Relaxed structures: Pnna GeAsSe(001) on P-421m BaSe3(001)

2 cells of GeAsSe(001) on 2 of BaSe3(001), with [100] along [110]; the film is strained by +1.5% and +1.4% in the plane and −1.3% along its normal. The learned potential PET-MAD placed the film on the substrate, for up to three pairs of terminations. DFT then relaxed up to 6 Å on each side of the interface, with the rest of the substrate held and the rest of the film rigid, and the same atoms of each slab alone.

The interface (32 As, 24 Ba, 32 Ge and 104 Se atoms), relaxed in r2SCAN+rVV10:
192
Lattice="7.3075 7.3075 0 -7.3075 7.3075 0 0 0 64" pbc="T T F"
Se -1.372 2.296 7.66
Se 1.35 5.029 7.67
Se -1.373 9.604 7.66
Se 1.35 12.337 7.67
Se -0.012 3.659 9.05
Se -0.012 10.967 9.05
Ba -0.002 0.019 9.585
Ba -3.657 3.667 9.582
Ba 3.65 3.667 9.582
Ba -0.002 7.326 9.585
Se -3.648 7.317 10.434
Se 3.659 7.317 10.434
Se -2.219 5.875 11.663
Se 5.088 5.875 11.663
Se -5.087 8.744 11.671
Se 2.22 8.744 11.671
Se -1.421 2.237 11.836
Se 1.414 5.074 11.834
Se -1.421 9.545 11.836
Se 1.414 12.381 11.834
Se 0 3.654 13.138
Se 0 10.961 13.138
Ba 0 0 13.863
Ba -3.654 3.654 13.863
Ba 3.654 3.654 13.863
Ba 0 7.308 13.863
Se -3.654 7.308 14.587
Se 3.654 7.308 14.587
Se -2.256 5.91 15.919
Se 5.051 5.91 15.919
Se -5.051 8.705 15.919
Se 2.256 8.705 15.919
Se -1.397 2.256 16.035
Se 1.397 5.051 16.035
Se -1.397 9.564 16.035
Se 1.397 12.359 16.035
Se 0 3.654 17.367
Se 0 10.961 17.367
Ba 0 0 18.091
Ba -3.654 3.654 18.091
Ba 3.654 3.654 18.091
Ba 0 7.308 18.091
Se -3.654 7.308 18.816
Se 3.654 7.308 18.816
Se -2.256 5.91 20.148
Se 5.051 5.91 20.148
Se -5.051 8.705 20.148
Se 2.256 8.705 20.148
Se -1.397 2.256 20.264
Se 1.397 5.051 20.264
Se -1.397 9.564 20.264
Se 1.397 12.359 20.264
Se 0 3.654 21.596
Se 0 10.961 21.596
Ba 0 0 22.32
Ba -3.654 3.654 22.32
Ba 3.654 3.654 22.32
Ba 0 7.308 22.32
Se -3.654 7.308 23.044
Se 3.654 7.308 23.044
Se -2.256 5.91 24.376
Se 5.051 5.91 24.376
Se -5.051 8.705 24.376
Se 2.256 8.705 24.376
Se -1.397 2.256 24.492
Se 1.397 5.051 24.492
Se -1.397 9.564 24.492
Se 1.397 12.359 24.492
Se 0 3.654 25.824
Se 0 10.961 25.824
Ba 0 0 26.549
Ba -3.654 3.654 26.549
Ba 3.654 3.654 26.549
Ba 0 7.308 26.549
Se -3.659 7.317 27.221
Se 3.659 7.298 27.216
Se 5.044 5.876 28.542
Se -5.081 8.704 28.544
Se -2.249 5.944 28.572
Se 2.29 8.715 28.562
Se -1.43 2.248 28.796
Se 1.407 5.082 28.794
Se -1.415 9.542 28.804
Se 1.44 12.358 28.785
Se -0.007 3.66 30.056
Se 0.012 10.96 30.055
Ba 7.228 7.248 30.815
Ba -3.578 3.768 30.898
Ba 0.114 7.377 30.87
Ba -3.725 10.876 30.863
Se 3.705 7.257 31.34
Se -3.717 7.365 31.362
Se 5.061 5.795 32.675
Se -2.221 6.109 32.725
Se -5.214 8.661 32.71
Se 2.413 8.719 32.705
Se -0.113 3.208 35.352
Se -3.724 4.188 35.43
Se -0.023 7.768 35.441
Se 3.524 6.741 35.494
As -3.702 7.884 35.697
As -3.699 10.356 35.689
As -0.08 11.555 35.686
As -0.077 14.02 35.679
Ge -1.901 3.662 36.853
Ge 1.755 7.315 36.944
Ge 1.581 3.493 37.035
Ge 5.244 7.105 37.099
Ge -1.722 7.479 37.104
Ge 1.911 11.137 37.095
Ge -5.553 7.308 37.26
Ge -1.895 10.953 37.295
As 4.832 9.138 38.447
As -1.316 5.464 38.471
As 1.148 5.456 38.481
As 2.362 9.155 38.501
Se 1.206 1.813 38.685
Se -5.071 5.525 38.742
Se -1.334 9.17 38.748
Se 4.97 5.431 38.779
Se 3.119 3.607 41.3
Se -3.226 7.345 41.297
Se 6.773 7.26 41.3
Se 0.428 10.999 41.297
As -0.641 3.645 41.547
As -3.117 3.658 41.538
As 0.537 7.312 41.538
As 3.013 7.298 41.547
Ge -3.713 9.127 42.775
Ge -0.059 12.781 42.775
Ge -3.545 5.654 42.948
Ge 0.109 9.308 42.948
Ge -0.228 1.643 42.954
Ge 3.425 5.297 42.954
Ge -0.058 5.484 43.124
Ge 3.596 9.138 43.124
As -5.536 6.076 44.364
As -5.545 8.547 44.367
As -1.882 9.73 44.364
As -1.891 12.201 44.367
Se 1.718 4.963 44.595
Se -1.841 5.998 44.592
Se 5.372 8.616 44.595
Se 1.813 9.652 44.592
Se -0.098 3.146 47.154
Se -3.659 4.178 47.163
Se 3.556 6.8 47.154
Se -0.005 7.832 47.163
As -3.7 7.902 47.381
As -3.717 10.377 47.382
As -0.046 11.556 47.381
As -0.063 14.031 47.382
Ge -1.875 3.658 48.627
Ge 1.779 7.312 48.627
Ge 1.603 3.481 48.799
Ge 5.257 7.135 48.799
Ge -1.713 7.485 48.801
Ge 1.941 11.138 48.801
Ge -5.535 7.312 48.968
Ge -1.881 10.966 48.968
As -1.286 5.489 50.212
As 1.188 5.481 50.207
As 2.368 9.143 50.212
As 4.841 9.135 50.207
Se 1.294 1.788 50.447
Se 4.948 5.442 50.447
Se -5.055 5.528 50.446
Se -1.401 9.181 50.446
Se 3.083 3.623 53.01
Se 6.737 7.277 53.01
Se -3.192 7.352 53.007
Se 0.462 11.006 53.007
As -3.117 3.671 53.287
As -0.642 3.653 53.291
As 0.537 7.325 53.287
As 3.012 7.307 53.291
Ge -3.709 9.14 54.464
Ge -0.055 12.794 54.464
Ge -0.235 1.649 54.676
Ge 3.419 5.303 54.676
Ge -3.53 5.675 54.672
Ge 0.124 9.329 54.672
Ge -0.052 5.491 54.866
Ge 3.601 9.145 54.866
As -5.539 6.083 56.054
As -5.533 8.541 56.053
As -1.885 9.737 56.054
As -1.88 12.195 56.053
Se 1.73 5.012 56.341
Se -1.843 5.963 56.337
Se 5.384 8.666 56.341
Se 1.811 9.617 56.337

The strained slab of Pnna GeAsSe(001) alone (32 As, 32 Ge and 32 Se atoms), relaxed in r2SCAN+rVV10:
96
Lattice="7.3075 7.3075 0 -7.3075 7.3075 0 0 0 34.56" pbc="T T F"
Se -0.105 3.184 6.815
Se -3.676 4.141 6.816
Se 3.551 6.836 6.815
Se -0.021 7.79 6.816
As -3.717 7.916 7.1
As -3.711 10.374 7.103
As -0.06 11.569 7.099
As -0.058 14.027 7.103
Ge -1.89 3.662 8.288
Ge 1.765 7.313 8.288
Ge 1.582 3.476 8.48
Ge 5.237 7.129 8.48
Ge -1.709 7.504 8.481
Ge 1.946 11.158 8.48
Ge -5.541 7.317 8.688
Ge -1.886 10.972 8.686
As -1.299 5.498 9.863
As 1.175 5.478 9.865
As 2.356 9.149 9.861
As 4.831 9.133 9.863
Se 1.249 1.796 10.147
Se 4.903 5.448 10.145
Se -5.021 5.529 10.145
Se -1.369 9.184 10.145
Se 3.114 3.616 12.704
Se 6.768 7.27 12.704
Se -3.231 7.355 12.701
Se 0.423 11.008 12.701
As -3.122 3.668 12.942
As 0.532 7.322 12.942
As -0.646 3.654 12.95
As 3.008 7.308 12.95
Ge -3.717 9.137 14.179
Ge -0.064 12.791 14.179
Ge -0.233 1.653 14.358
Ge 3.421 5.307 14.358
Ge -3.549 5.664 14.352
Ge 0.105 9.318 14.352
Ge -0.063 5.494 14.527
Ge 3.591 9.148 14.527
As -5.541 6.086 15.768
As -5.55 8.557 15.771
As -1.887 9.74 15.768
As -1.896 12.211 15.771
Se 1.713 4.972 15.998
Se -1.846 6.008 15.996
Se 5.367 8.626 15.998
Se 1.808 9.662 15.996
Se -0.103 3.156 18.557
Se -3.663 4.188 18.566
Se 3.551 6.81 18.557
Se -0.01 7.841 18.566
As -3.705 7.912 18.785
As -3.721 10.387 18.786
As -0.051 11.566 18.785
As -0.068 14.04 18.786
Ge -1.879 3.668 20.031
Ge 1.774 7.322 20.031
Ge 1.598 3.491 20.203
Ge 5.252 7.145 20.203
Ge -1.718 7.494 20.205
Ge 1.936 11.148 20.205
Ge -5.54 7.322 20.371
Ge -1.886 10.976 20.371
As -1.291 5.499 21.615
As 1.183 5.491 21.611
As 4.837 9.145 21.611
As 2.363 9.153 21.615
Se -5.06 5.537 21.85
Se -1.406 9.191 21.85
Se 1.289 1.798 21.851
Se 4.943 5.451 21.851
Se 3.079 3.633 24.414
Se 6.733 7.286 24.414
Se -3.197 7.362 24.41
Se 0.457 11.016 24.41
As -3.121 3.681 24.691
As -0.647 3.663 24.694
As 0.532 7.335 24.691
As 3.007 7.317 24.694
Ge -3.714 9.15 25.868
Ge -0.06 12.803 25.868
Ge -0.24 1.659 26.08
Ge 3.414 5.313 26.08
Ge -3.535 5.685 26.076
Ge 0.119 9.338 26.076
Ge -0.057 5.501 26.27
Ge 3.597 9.155 26.27
As -5.544 6.093 27.457
As -5.538 8.551 27.456
As -1.89 9.747 27.457
As -1.885 12.205 27.456
Se 1.725 5.022 27.745
Se -1.847 5.973 27.741
Se 5.379 8.676 27.745
Se 1.806 9.627 27.741
